Relaxed surfaces of U2Tc3Si5 (P4/mnc)

Miller indices refer to the conventional cell with roughly a = 10.9 Å, c = 5.5 Å. A slab's termination, or an adsorbate's site, needn't be the most stable one. Unless it was free, the lattice is the bulk crystal's, which may come from another functional.

A (101) slab with N added as an adsorbate (1 N, 40 Si, 24 Tc and 16 U atoms, net moment 0.3 μB), relaxed in RPBE with the first 40 atoms held:
81
Lattice="11.0027 0 0 0 12.2956 0 0 0 24.5191" pbc="T T F"
Si 3.803 4.756 6.71
Si 1.698 10.904 6.71
Si 5.353 0.413 6.833
U 2.661 1.553 6.802
Si 0.148 6.561 6.833
U 2.839 7.7 6.802
Tc 5.299 2.786 7.343
Si 0.079 2.981 7.302
Tc 0.202 8.934 7.343
Si 5.423 9.129 7.302
U 10.218 0.14 7.522
U 6.286 6.287 7.522
Tc 1.581 4.908 7.971
Tc 9.597 5.037 7.999
Tc 3.921 11.055 7.971
Tc 6.907 11.185 7.999
Si 7.498 3.741 8.107
Si 9.005 9.889 8.107
Si 7.346 1.284 8.163
Si 9.159 7.432 8.166
Si 3.457 3.466 8.843
Si 2.044 9.613 8.843
Tc 9.44 2.398 9.137
Si 3.618 5.975 9.065
Tc 7.064 8.545 9.137
Si 1.883 12.123 9.065
Tc 1.374 2.259 9.359
Tc 4.128 8.407 9.359
U 4.67 1.029 9.713
Tc 5.602 4.378 9.682
U 0.831 7.177 9.713
Tc 10.902 10.526 9.681
Si 0.02 4.278 9.883
Si 5.481 10.426 9.884
Si 10.721 0.609 10.296
Si 5.782 6.757 10.296
Si 7.417 2.578 10.534
U 8.38 5.525 10.464
Si 9.088 8.726 10.533
U 8.124 11.673 10.464
Si 1.918 1.07 11.481
U 2.626 4.272 11.55
Si 3.588 7.213 11.483
U 2.885 10.42 11.554
Si 5.226 3.04 11.722
Si 0.297 9.193 11.746
Si 10.987 5.522 12.133
Si 5.536 11.669 12.14
U 10.164 2.632 12.294
Tc 5.416 5.418 12.342
U 6.301 8.754 12.317
Tc 0.091 11.57 12.338
Tc 6.886 1.392 12.662
Tc 9.637 7.54 12.65
Si 9.067 9.979 12.828
Tc 3.943 1.254 12.876
Si 7.379 3.828 12.948
Tc 1.576 7.391 12.878
Si 8.977 0.183 13.181
Si 7.565 6.357 13.204
Si 1.838 2.349 13.837
Si 3.514 6.055 13.906
Si 3.635 8.521 13.877
Si 1.998 12.186 13.892
Tc 1.419 4.743 14.012
Tc 9.424 4.866 14.041
Tc 4.112 10.914 14.016
Tc 7.122 11.044 14.067
U 4.696 3.493 14.493
U 0.731 9.674 14.584
Si 5.591 0.663 14.716
Tc 10.8 0.837 14.712
Si 10.931 6.777 14.658
Tc 5.694 7.024 14.665
U 8.158 2.108 15.219
Si 10.858 3.224 15.181
Si 5.637 9.383 15.186
Si 7.172 5.02 15.278
U 8.392 8.379 15.263
Si 9.216 11.355 15.449
N 9.939 9.731 15.862

A (101) slab with O added as an adsorbate (1 O, 40 Si, 24 Tc and 16 U atoms, net moment 0.5 μB), relaxed in RPBE with the first 40 atoms held:
81
Lattice="11.0027 0 0 0 12.2956 0 0 0 24.5191" pbc="T T F"
Si 3.803 4.756 6.71
Si 1.698 10.904 6.71
Si 5.353 0.413 6.833
U 2.661 1.553 6.802
Si 0.148 6.561 6.833
U 2.839 7.7 6.802
Tc 5.299 2.786 7.343
Si 0.079 2.981 7.302
Tc 0.202 8.934 7.343
Si 5.423 9.129 7.302
U 10.218 0.14 7.522
U 6.286 6.287 7.522
Tc 1.581 4.908 7.971
Tc 9.597 5.037 7.999
Tc 3.921 11.055 7.971
Tc 6.907 11.185 7.999
Si 7.498 3.741 8.107
Si 9.005 9.889 8.107
Si 7.346 1.284 8.163
Si 9.159 7.432 8.166
Si 3.457 3.466 8.843
Si 2.044 9.613 8.843
Tc 9.44 2.398 9.137
Si 3.618 5.975 9.065
Tc 7.064 8.545 9.137
Si 1.883 12.123 9.065
Tc 1.374 2.259 9.359
Tc 4.128 8.407 9.359
U 4.67 1.029 9.713
Tc 5.602 4.378 9.682
U 0.831 7.177 9.713
Tc 10.902 10.526 9.681
Si 0.02 4.278 9.883
Si 5.481 10.426 9.884
Si 10.721 0.609 10.296
Si 5.782 6.757 10.296
Si 7.417 2.578 10.534
U 8.38 5.525 10.464
Si 9.088 8.726 10.533
U 8.124 11.673 10.464
Si 1.919 1.072 11.482
U 2.623 4.27 11.55
Si 3.584 7.214 11.483
U 2.886 10.424 11.553
Si 5.227 3.038 11.722
Si 0.295 9.194 11.745
Si 10.981 5.522 12.134
Si 5.542 11.668 12.144
U 10.166 2.634 12.287
Tc 5.408 5.415 12.339
U 6.3 8.753 12.316
Tc 0.104 11.574 12.333
Tc 6.89 1.392 12.663
Tc 9.633 7.542 12.658
Si 9.073 9.982 12.844
Tc 3.947 1.251 12.876
Si 7.382 3.829 12.946
Tc 1.568 7.388 12.876
Si 8.986 0.187 13.183
Si 7.557 6.349 13.189
Si 1.839 2.347 13.834
Si 3.502 6.052 13.905
Si 3.627 8.522 13.876
Si 2.01 12.185 13.902
Tc 1.409 4.74 14.009
Tc 9.423 4.874 14.049
Tc 4.122 10.912 14.021
Tc 7.135 11.046 14.084
U 4.698 3.494 14.491
U 0.736 9.683 14.568
Si 5.596 0.663 14.719
Tc 10.804 0.815 14.725
Si 10.933 6.791 14.679
Tc 5.681 7.021 14.655
U 8.15 2.122 15.22
Si 10.854 3.214 15.175
U 8.378 8.308 15.244
Si 5.649 9.376 15.193
Si 7.174 5.041 15.284
Si 9.183 11.399 15.47
O 9.876 9.823 15.983

A (101) slab (40 Si, 24 Tc and 16 U atoms), relaxed in RPBE with the first 40 atoms held:
80
Lattice="11.0027 0 0 0 12.2956 0 0 0 24.5191" pbc="T T F"
Si 3.803 4.756 6.71
Si 1.698 10.904 6.71
Si 5.353 0.413 6.833
U 2.661 1.553 6.802
Si 0.148 6.561 6.833
U 2.839 7.7 6.802
Tc 5.299 2.786 7.343
Si 0.079 2.981 7.302
Tc 0.202 8.934 7.343
Si 5.423 9.129 7.302
U 10.218 0.14 7.522
U 6.286 6.287 7.522
Tc 1.581 4.908 7.971
Tc 9.597 5.037 7.999
Tc 3.921 11.055 7.971
Tc 6.907 11.185 7.999
Si 7.498 3.741 8.107
Si 9.005 9.889 8.107
Si 7.346 1.284 8.163
Si 9.159 7.432 8.166
Si 3.457 3.466 8.843
Si 2.044 9.613 8.843
Tc 9.44 2.398 9.137
Si 3.618 5.975 9.065
Tc 7.064 8.545 9.137
Si 1.883 12.123 9.065
Tc 1.374 2.259 9.359
Tc 4.128 8.407 9.359
U 4.67 1.029 9.713
Tc 5.602 4.378 9.682
U 0.831 7.177 9.713
Tc 10.902 10.526 9.681
Si 0.02 4.278 9.883
Si 5.481 10.426 9.884
Si 10.721 0.609 10.296
Si 5.782 6.757 10.296
Si 7.417 2.578 10.534
U 8.38 5.525 10.464
Si 9.088 8.726 10.533
U 8.124 11.673 10.464
Si 1.914 1.072 11.485
Si 3.586 7.22 11.484
U 2.623 4.275 11.555
U 2.878 10.422 11.554
Si 5.221 3.042 11.723
Si 0.28 9.19 11.723
Si 10.982 5.521 12.135
Si 5.521 11.669 12.135
U 10.172 2.622 12.306
Tc 5.401 5.42 12.338
U 6.332 8.77 12.306
Tc 0.1 11.568 12.337
Tc 6.874 1.391 12.659
Tc 9.629 7.54 12.659
Tc 3.938 1.254 12.881
Tc 1.563 7.401 12.881
Si 7.386 3.823 12.953
Si 9.118 9.972 12.954
Si 8.958 0.186 13.175
Si 7.547 6.333 13.175
Si 1.844 2.367 13.856
Si 3.504 6.058 13.913
Si 3.657 8.515 13.854
Si 1.996 12.206 13.912
Tc 1.406 4.762 14.02
Tc 9.423 4.892 14.047
Tc 4.095 10.91 14.019
Tc 7.082 11.04 14.048
U 4.716 3.511 14.496
U 0.786 9.659 14.497
Si 5.579 0.669 14.716
Tc 10.8 0.863 14.676
Si 10.924 6.818 14.716
Tc 5.704 7.014 14.673
U 8.162 2.099 15.216
Si 10.853 3.237 15.184
U 8.341 8.248 15.216
Si 5.649 9.387 15.185
Si 7.199 5.042 15.306
Si 9.304 11.19 15.307

A (101) slab (60 Si, 36 Tc and 24 U atoms), relaxed in r2SCAN:
120
Lattice="10.9874 0 0 0 12.2663 0 0 0 29.3494" pbc="T T F"
U 2.612 1.536 7.94
Si 3.765 4.657 7.894
U 2.88 7.67 7.94
Si 1.729 10.789 7.894
Si 5.329 0.427 8.178
Si 0.164 6.559 8.178
Tc 5.353 2.807 8.573
Si 0.045 2.972 8.595
Tc 0.141 8.939 8.574
Si 5.448 9.105 8.595
U 10.177 0.093 8.662
U 6.304 6.227 8.663
Tc 1.581 4.844 9.185
Tc 9.577 5 9.215
Tc 3.912 10.977 9.186
Tc 6.904 11.134 9.215
Si 7.343 1.248 9.417
Si 9.138 7.381 9.417
Si 8.973 9.825 9.45
Si 7.507 3.692 9.45
Si 3.46 3.391 9.992
Si 2.033 9.524 9.992
Si 3.64 5.894 10.186
Si 1.854 12.026 10.186
Tc 9.413 2.346 10.415
Tc 7.068 8.479 10.415
Tc 1.382 2.179 10.572
Tc 4.111 8.313 10.572
U 4.664 1.004 11.004
Si 0.015 4.204 11.019
Tc 5.561 4.235 10.967
U 0.829 7.137 11.004
Si 5.479 10.337 11.019
Tc 10.919 10.368 10.967
Si 10.737 0.516 11.429
Si 5.744 6.649 11.429
Si 7.372 2.484 11.799
U 8.37 5.465 11.753
Si 9.109 8.616 11.799
U 8.11 11.598 11.753
Si 1.891 1.028 12.687
U 2.599 4.151 12.659
Si 3.603 7.161 12.687
U 2.895 10.284 12.66
Si 5.242 2.996 13.081
Si 0.252 9.129 13.081
U 10.158 2.541 13.435
Si 0.001 5.443 13.42
U 6.323 8.675 13.435
Si 5.492 11.576 13.42
Tc 5.463 5.393 13.501
Tc 0.03 11.526 13.5
Tc 6.851 1.322 13.943
Tc 9.63 7.456 13.944
Tc 3.919 1.149 14.098
Tc 1.575 7.282 14.099
Si 7.364 3.733 14.322
Si 9.117 9.866 14.322
Si 8.944 0.134 14.48
Si 7.537 6.267 14.48
Si 3.45 5.855 14.869
Si 2.043 11.988 14.869
Si 1.871 2.257 15.028
Si 3.623 8.39 15.028
Tc 9.412 4.84 15.251
Tc 7.069 10.973 15.251
Tc 1.357 4.667 15.406
Tc 4.136 10.8 15.406
Tc 10.957 0.597 15.849
Tc 5.524 6.73 15.849
Si 5.495 0.547 15.929
U 4.664 3.448 15.914
Si 10.986 6.68 15.929
U 0.83 9.581 15.914
Si 10.736 2.994 16.268
Si 5.745 9.127 16.268
U 8.093 1.838 16.69
Si 7.385 4.962 16.662
U 8.388 7.971 16.69
Si 9.096 11.095 16.662
U 2.877 0.524 17.596
Si 1.879 3.506 17.551
U 2.617 6.657 17.596
Si 3.616 9.639 17.551
Si 5.244 5.473 17.92
Si 0.25 11.607 17.92
Si 5.509 1.785 18.33
U 10.159 4.986 18.345
Si 10.973 7.918 18.33
U 6.323 11.119 18.345
Tc 0.068 1.755 18.382
Tc 5.426 7.888 18.382
Tc 6.876 3.81 18.778
Tc 9.605 9.943 18.778
Tc 3.919 3.644 18.935
Tc 1.575 9.777 18.935
Si 9.134 0.096 19.163
Si 7.348 6.229 19.164
Si 8.954 2.598 19.357
Si 7.527 8.732 19.358
Si 2.014 2.297 19.899
Si 1.85 4.741 19.933
Si 3.48 8.431 19.899
Si 3.645 10.874 19.932
Tc 4.083 0.989 20.134
Tc 1.411 7.122 20.134
Tc 7.075 1.145 20.164
Tc 9.407 7.278 20.164
U 4.683 5.896 20.687
U 0.81 12.029 20.687
Si 5.539 3.018 20.755
Tc 10.847 3.183 20.775
Si 10.942 9.151 20.755
Tc 5.635 9.316 20.776
Si 10.823 5.563 21.171
Si 5.659 11.696 21.171
U 8.107 4.453 21.41
U 8.375 10.587 21.41
Si 9.259 1.333 21.456
Si 7.222 7.465 21.455

A (101) slab with Si7TcU2 beyond the crystal's formula (62 Si, 34 Tc and 24 U atoms, net moment 0.6 μB), relaxed in r2SCAN:
120
Lattice="10.9874 0 0 0 12.2663 0 0 0 29.3494" pbc="T T F"
Si 3.685 4.744 7.908
U 2.862 7.732 7.916
Si 1.739 10.803 7.888
U 2.648 1.503 7.954
Si 5.39 0.46 8.16
Si 0.166 6.552 8.175
Si 0.027 2.92 8.552
Si 5.341 2.893 8.622
U 6.263 6.212 8.611
Tc 0.153 8.933 8.553
Si 5.434 9.093 8.584
U 10.175 0.052 8.653
Tc 1.573 4.778 9.153
Tc 9.592 4.992 9.201
Tc 3.911 11.025 9.21
Tc 6.883 11.151 9.228
Si 9.135 7.368 9.402
Si 8.964 9.811 9.433
Si 7.533 3.756 9.529
Si 7.448 1.15 9.551
Si 2.024 9.534 9.995
Si 3.374 3.372 10.055
Si 3.604 5.894 10.193
Si 1.834 12.024 10.216
Tc 9.387 2.351 10.38
Tc 7.066 8.46 10.389
Tc 1.343 2.164 10.567
Tc 4.099 8.309 10.55
Tc 5.49 4.195 10.873
Si 0 4.202 11.033
U 0.826 7.129 11
Si 5.479 10.303 11.019
Tc 10.907 10.371 10.964
U 4.683 0.987 11.057
Si 10.699 0.515 11.434
Si 5.736 6.619 11.391
Si 7.335 2.468 11.776
U 8.398 5.51 11.782
Si 9.104 8.613 11.794
U 8.117 11.536 11.802
Si 1.885 1.005 12.673
U 2.578 4.14 12.676
Si 3.597 7.135 12.667
U 2.903 10.271 12.658
Si 5.242 3.011 13.067
Si 0.252 9.127 13.074
U 10.15 2.541 13.447
Si 0.004 5.438 13.423
U 6.309 8.661 13.426
Si 5.498 11.572 13.434
Tc 5.464 5.388 13.474
Tc 0.024 11.521 13.504
Tc 6.849 1.332 13.94
Tc 9.629 7.449 13.941
Tc 3.916 1.148 14.081
Tc 1.577 7.28 14.095
Si 7.357 3.742 14.318
Si 9.107 9.863 14.298
Si 8.943 0.139 14.496
Si 7.519 6.263 14.493
Si 3.469 5.859 14.857
Si 2.045 11.983 14.853
Si 3.631 8.381 15.032
Si 1.881 2.26 15.052
Tc 9.411 4.842 15.254
Tc 7.072 10.975 15.268
Tc 1.358 4.674 15.408
Tc 4.139 10.79 15.409
Tc 10.963 0.602 15.845
Si 5.489 0.551 15.916
U 4.679 3.462 15.924
Tc 5.523 6.734 15.875
Si 10.983 6.684 15.926
U 0.838 9.581 15.903
Si 10.736 2.996 16.276
Si 5.745 9.111 16.282
U 8.084 1.851 16.691
Si 7.391 4.988 16.683
U 8.409 7.983 16.674
Si 9.102 11.117 16.677
U 2.87 0.586 17.548
Si 1.883 3.509 17.556
U 2.59 6.612 17.567
Si 3.653 9.655 17.573
Si 0.288 11.607 17.916
Si 5.251 5.504 17.959
Si 5.508 1.819 18.33
U 10.161 4.994 18.349
Si 0 7.92 18.317
U 6.304 11.135 18.292
Tc 0.081 1.751 18.385
Tc 5.497 7.927 18.477
Tc 6.888 3.814 18.799
Tc 9.644 9.959 18.782
Tc 3.921 3.663 18.96
Tc 1.6 9.771 18.97
Si 9.154 0.099 19.133
Si 7.383 6.229 19.157
Si 7.613 8.75 19.294
Si 8.963 2.589 19.354
Si 3.454 8.367 19.821
Si 3.539 10.973 19.798
Si 2.023 2.312 19.916
Si 1.853 4.754 19.947
Tc 4.104 0.972 20.121
Tc 7.076 1.097 20.14
Tc 1.395 7.13 20.148
Tc 9.414 7.344 20.197
U 4.725 5.911 20.738
Si 5.646 9.229 20.727
U 0.812 12.071 20.696
Si 5.553 3.03 20.765
Tc 10.835 3.19 20.797
Si 10.961 9.202 20.797
Si 10.821 5.571 21.175
Si 5.597 11.662 21.189
U 8.125 4.391 21.433
Si 7.302 7.378 21.441
U 8.34 10.619 21.395
Si 9.249 1.32 21.462

A (101) slab with Si14Tc2U4 beyond the crystal's formula (64 Si, 32 Tc and 24 U atoms), relaxed in r2SCAN:
120
Lattice="10.9874 0 0 0 12.2663 0 0 0 29.3494" pbc="T T F"
U 2.659 1.574 7.926
Si 3.659 4.751 7.879
U 2.835 7.707 7.926
Si 1.835 10.884 7.879
Si 5.387 0.487 8.159
Si 0.107 6.62 8.159
Si 0.04 2.914 8.537
Si 5.454 9.047 8.537
U 10.238 0.039 8.601
Si 5.336 2.927 8.616
U 6.243 6.172 8.601
Si 0.158 9.059 8.616
Tc 1.564 4.845 9.174
Tc 9.615 5.025 9.221
Tc 3.93 10.979 9.174
Tc 6.866 11.158 9.221
Si 7.477 1.14 9.529
Si 7.555 3.756 9.519
Si 9.005 7.273 9.529
Si 8.927 9.89 9.519
Si 3.374 3.391 10.049
Si 2.12 9.524 10.049
Si 3.618 5.89 10.213
Si 1.875 12.024 10.212
Tc 9.396 2.345 10.355
Tc 7.085 8.478 10.355
Tc 1.356 2.16 10.536
Tc 4.138 8.294 10.536
Tc 5.503 4.186 10.874
Tc 10.979 10.319 10.874
Si 0.007 4.174 11.031
Si 5.487 10.307 11.031
U 4.688 0.989 11.051
U 0.806 7.122 11.051
Si 10.71 0.483 11.391
Si 5.771 6.616 11.391
Si 7.35 2.477 11.778
U 8.396 5.459 11.848
Si 9.132 8.61 11.777
U 8.086 11.592 11.848
Si 1.895 0.975 12.64
Si 3.599 7.108 12.64
U 2.573 4.128 12.673
U 2.921 10.262 12.673
Si 5.241 3.007 13.066
Si 0.252 9.14 13.066
U 10.167 2.529 13.434
Si 0.003 5.437 13.444
U 6.314 8.663 13.434
Si 5.491 11.571 13.443
Tc 5.474 5.384 13.475
Tc 0.02 11.518 13.475
Tc 6.851 1.323 13.937
Tc 9.63 7.456 13.937
Tc 3.909 1.147 14.076
Tc 1.584 7.28 14.076
Si 7.372 3.738 14.285
Si 9.11 9.872 14.286
Si 8.964 0.135 14.512
Si 7.517 6.268 14.512
Si 3.47 5.854 14.837
Si 2.024 11.987 14.837
Si 1.878 2.251 15.064
Si 3.616 8.384 15.064
Tc 9.403 4.842 15.274
Tc 7.078 10.976 15.274
Tc 1.357 4.666 15.412
Tc 4.136 10.799 15.412
Si 5.496 0.552 15.906
Tc 10.968 0.605 15.874
U 4.674 3.46 15.916
Tc 5.513 6.738 15.874
Si 10.985 6.685 15.906
U 0.82 9.593 15.916
Si 10.735 2.982 16.283
Si 5.746 9.115 16.283
U 8.067 1.861 16.677
Si 7.388 5.014 16.71
U 8.414 7.994 16.677
Si 9.093 11.148 16.71
U 2.902 0.531 17.502
U 2.592 6.664 17.502
Si 1.856 3.512 17.572
Si 3.638 9.645 17.572
Si 5.216 5.507 17.958
Si 0.277 11.64 17.958
Si 5.501 1.815 18.318
U 10.182 5 18.298
Si 10.98 7.948 18.318
U 6.299 11.133 18.298
Tc 0.009 1.803 18.476
Tc 5.485 7.936 18.476
Tc 6.849 3.829 18.813
Tc 9.631 9.962 18.813
Tc 3.902 3.644 18.994
Tc 1.591 9.777 18.994
Si 9.112 0.099 19.137
Si 7.369 6.232 19.137
Si 8.868 2.598 19.3
Si 7.613 8.731 19.3
Si 2.061 2.233 19.83
Si 1.983 4.849 19.82
Si 3.433 8.366 19.83
Si 3.51 10.982 19.82
Tc 4.122 0.964 20.128
Tc 1.372 7.097 20.128
Tc 7.058 1.144 20.176
Tc 9.423 7.277 20.176
Si 10.83 3.063 20.733
U 4.745 5.951 20.748
Si 5.651 9.196 20.733
U 0.749 12.084 20.748
Si 5.534 3.075 20.812
Si 10.947 9.208 20.812
Si 10.88 5.503 21.191
Si 5.601 11.636 21.191
U 8.152 4.416 21.423
U 8.329 10.549 21.423
Si 9.152 1.239 21.47
Si 7.329 7.372 21.47

A (101) slab with Si4U4 beyond the crystal's formula (84 Si, 48 Tc and 36 U atoms, net moment 0.1 μB), relaxed in r2SCAN:
168
Lattice="12.2663 0 0 0 21.9748 0 0 0 25.9471" pbc="T T F"
Si 6.346 13.084 7.894
U 3.063 13.679 7.941
Si 0.165 14.386 7.894
U 9.229 13.842 7.957
Si 4.657 7.226 8.6
U 7.639 8.084 8.613
U 1.503 8.364 8.633
Si 10.778 9.325 8.629
Si 4.663 18.155 8.673
U 7.67 19.107 8.701
U 1.549 19.362 8.674
Si 10.812 20.234 8.654
Si 6.539 10.803 8.803
Si 0.431 16.66 8.84
Si 0.418 5.647 8.85
Si 6.572 21.803 8.917
Si 2.949 10.987 9.245
Tc 8.925 11.019 9.246
Si 9.099 5.522 9.271
Tc 2.8 5.631 9.262
Tc 2.825 16.484 9.285
Si 9.094 16.517 9.3
Tc 8.954 21.811 9.318
Si 2.987 21.904 9.324
U 0.103 0.798 9.405
U 6.217 4.683 9.382
U 0.075 11.837 9.377
U 6.224 15.643 9.401
Tc 5.002 1.391 9.946
Tc 11.133 4.079 9.902
Tc 10.97 7.074 9.86
Tc 4.843 9.439 9.898
Tc 4.948 12.418 9.87
Tc 11.086 15.07 9.908
Tc 11.006 18.034 9.948
Tc 4.865 20.376 9.927
Si 7.385 1.846 10.129
Si 3.689 3.469 10.138
Si 1.25 3.633 10.11
Si 7.397 12.92 10.136
Si 1.258 14.563 10.133
Si 9.83 2.006 10.154
Si 9.925 12.957 10.495
Si 3.785 14.514 10.489
Si 9.486 8.943 10.648
Si 3.385 7.539 10.681
Si 3.397 18.516 10.737
Si 9.557 19.921 10.77
Si 5.898 7.364 10.888
Si 12.027 9.101 10.929
Si 12.061 20.11 10.917
Si 5.923 18.344 10.968
Tc 2.352 1.561 11.115
Tc 8.483 3.914 11.105
Tc 8.309 6.854 11.248
Tc 2.197 9.631 11.246
Tc 2.372 12.562 11.173
Tc 8.526 14.915 11.196
Tc 8.351 17.853 11.325
Tc 2.193 20.587 11.316
Tc 4.254 5.428 11.628
Tc 10.405 0.072 11.686
Si 10.33 5.494 11.709
U 0.988 6.308 11.669
U 7.141 10.224 11.662
Tc 10.409 10.932 11.673
Tc 4.292 16.492 11.731
U 1.029 17.264 11.719
U 7.145 21.133 11.747
Si 4.212 10.986 11.78
Si 10.369 16.512 11.831
Si 4.21 21.941 11.765
Si 6.661 5.232 12.145
Si 0.541 0.235 12.181
Si 0.529 11.238 12.18
Si 6.684 16.246 12.221
U 11.604 2.865 12.444
Si 8.626 1.886 12.486
U 5.452 2.617 12.46
Si 2.493 3.606 12.475
Si 8.667 12.934 12.637
U 5.555 13.587 12.594
U 11.689 13.898 12.628
Si 2.539 14.544 12.63
Si 7.159 7.431 13.317
U 10.275 8.077 13.319
Si 1.031 9.041 13.31
U 4.143 8.388 13.353
Si 7.205 18.369 13.473
U 10.36 19.11 13.503
U 4.246 19.357 13.487
Si 1.072 20.089 13.461
Si 3.014 5.728 13.726
Si 9.169 10.737 13.767
Si 3.037 16.743 13.803
Si 9.157 21.74 13.766
Si 11.595 5.462 14.116
Si 5.488 0.034 14.182
U 2.553 0.842 14.2
U 8.669 4.711 14.228
Tc 5.406 5.482 14.216
Si 5.486 10.989 14.167
Si 11.635 16.481 14.238
Tc 11.556 11.042 14.274
U 2.557 11.751 14.285
U 8.71 15.667 14.278
Tc 5.444 16.547 14.319
Tc 11.559 21.903 14.261
Tc 7.505 1.388 14.631
Tc 1.347 4.122 14.622
Tc 7.501 12.344 14.701
Tc 1.389 15.12 14.699
Tc 1.172 7.06 14.751
Tc 7.326 9.413 14.774
Tc 1.215 18.061 14.842
Tc 7.346 20.414 14.832
Si 9.904 1.865 15.03
Si 3.775 3.631 14.979
Si 9.937 12.874 15.018
Si 3.8 14.611 15.059
Si 0.141 2.054 15.178
Si 6.301 3.459 15.21
Si 0.212 13.031 15.3
Si 6.313 14.436 15.266
Si 5.913 7.461 15.458
Si 12.039 9.018 15.452
Si 8.44 7.412 15.814
Si 2.301 9.054 15.811
Si 8.448 18.342 15.838
Si 6.009 18.505 15.809
Si 12.135 19.969 15.793
Si 2.313 20.129 15.818
Tc 4.833 1.599 16.02
Tc 10.959 3.941 15.999
Tc 10.878 6.905 16.04
Tc 4.855 12.536 16.049
Tc 10.831 17.896 16.045
Tc 4.696 20.583 16.001
Tc 4.75 9.557 16.077
Tc 10.994 14.901 16.087
U 3.474 6.331 16.546
U 9.595 21.177 16.542
Si 6.711 0.071 16.623
Tc 0.744 0.164 16.629
Si 0.604 5.458 16.647
U 9.623 10.138 16.57
U 3.481 17.292 16.565
Tc 6.873 5.491 16.662
Tc 0.773 10.956 16.701
Si 6.749 10.988 16.702
Tc 6.898 16.344 16.685
Si 0.599 16.453 16.676
Si 3.126 0.172 17.031
Si 9.267 5.315 17.107
Si 3.159 11.172 17.144
Si 9.28 16.328 17.097
U 2.028 2.867 17.246
Si 11.152 1.741 17.293
U 8.149 2.612 17.273
Si 5.035 3.82 17.275
Si 11.186 12.65 17.318
U 8.195 13.611 17.315
U 2.058 13.89 17.334
Si 5.041 14.749 17.347
U 0.469 8.133 17.99
U 6.635 8.296 18.006
Si 9.533 7.589 18.053
Si 3.352 8.89 18.053

A (101) slab with Si4U4 beyond the crystal's formula (44 Si, 24 Tc and 20 U atoms), relaxed in r2SCAN:
88
Lattice="10.9874 0 0 0 12.2663 0 0 0 25.9471" pbc="T T F"
Si 7.608 0.167 7.868
U 8.302 3.068 7.933
Si 8.873 6.301 7.868
U 8.179 9.201 7.933
U 2.606 1.475 8.621
Si 3.82 4.643 8.632
U 2.888 7.608 8.621
Si 1.674 10.776 8.632
Si 5.324 0.399 8.784
Si 0.17 6.532 8.785
Tc 5.506 2.789 9.25
Si 0.008 2.942 9.233
Tc 10.975 8.922 9.249
Si 5.486 9.075 9.233
U 10.15 0.07 9.373
U 6.331 6.203 9.373
Tc 1.552 4.842 9.887
Tc 9.557 4.936 9.867
Tc 3.941 10.975 9.887
Tc 6.923 11.069 9.867
Si 7.422 1.246 10.108
Si 9.059 7.379 10.108
Si 7.451 3.776 10.485
Si 9.03 9.909 10.485
Si 3.439 3.356 10.652
Si 2.055 9.489 10.652
Si 3.601 5.897 10.93
Si 1.893 12.03 10.93
Tc 1.35 2.19 11.247
Tc 9.415 2.371 11.165
Tc 4.143 8.323 11.247
Tc 7.067 8.505 11.165
U 4.724 1.006 11.65
Tc 5.434 4.274 11.672
U 0.769 7.139 11.65
Tc 0.059 10.407 11.672
Si 0.007 4.212 11.773
Si 5.486 10.345 11.773
Si 10.744 0.527 12.18
Si 5.737 6.66 12.18
Si 7.449 2.523 12.632
U 8.393 5.557 12.598
Si 9.032 8.657 12.632
U 8.089 11.69 12.598
Si 1.955 1.041 13.315
U 2.595 4.141 13.349
Si 3.538 7.175 13.315
U 2.899 10.274 13.349
Si 5.25 3.038 13.767
Si 0.244 9.171 13.767
Si 10.98 5.486 14.174
Si 5.501 11.62 14.174
U 10.218 2.559 14.297
Tc 5.553 5.424 14.275
U 6.263 8.692 14.297
Tc 10.928 11.557 14.275
Tc 6.844 1.375 14.701
Tc 9.637 7.508 14.7
Tc 3.921 1.193 14.782
Tc 1.573 7.327 14.782
Si 7.387 3.801 15.017
Si 9.094 9.934 15.017
Si 8.933 0.209 15.295
Si 7.548 6.342 15.295
Si 3.536 5.922 15.462
Si 1.957 12.055 15.462
Si 1.928 2.319 15.839
Si 3.565 8.452 15.839
Tc 1.43 4.762 16.08
Tc 9.435 4.856 16.06
Tc 4.064 10.895 16.08
Tc 7.046 10.989 16.06
U 4.656 3.495 16.574
U 0.837 9.628 16.574
Si 5.502 0.623 16.714
Tc 0.012 0.776 16.698
Si 10.98 6.756 16.714
Tc 5.481 6.909 16.698
Si 10.818 3.166 17.162
Si 5.663 9.299 17.163
U 8.099 2.09 17.326
Si 7.168 5.055 17.315
U 8.381 8.223 17.326
Si 9.313 11.188 17.315
U 2.809 0.497 18.014
U 2.685 6.63 18.014
Si 2.114 3.397 18.079
Si 3.379 9.531 18.079
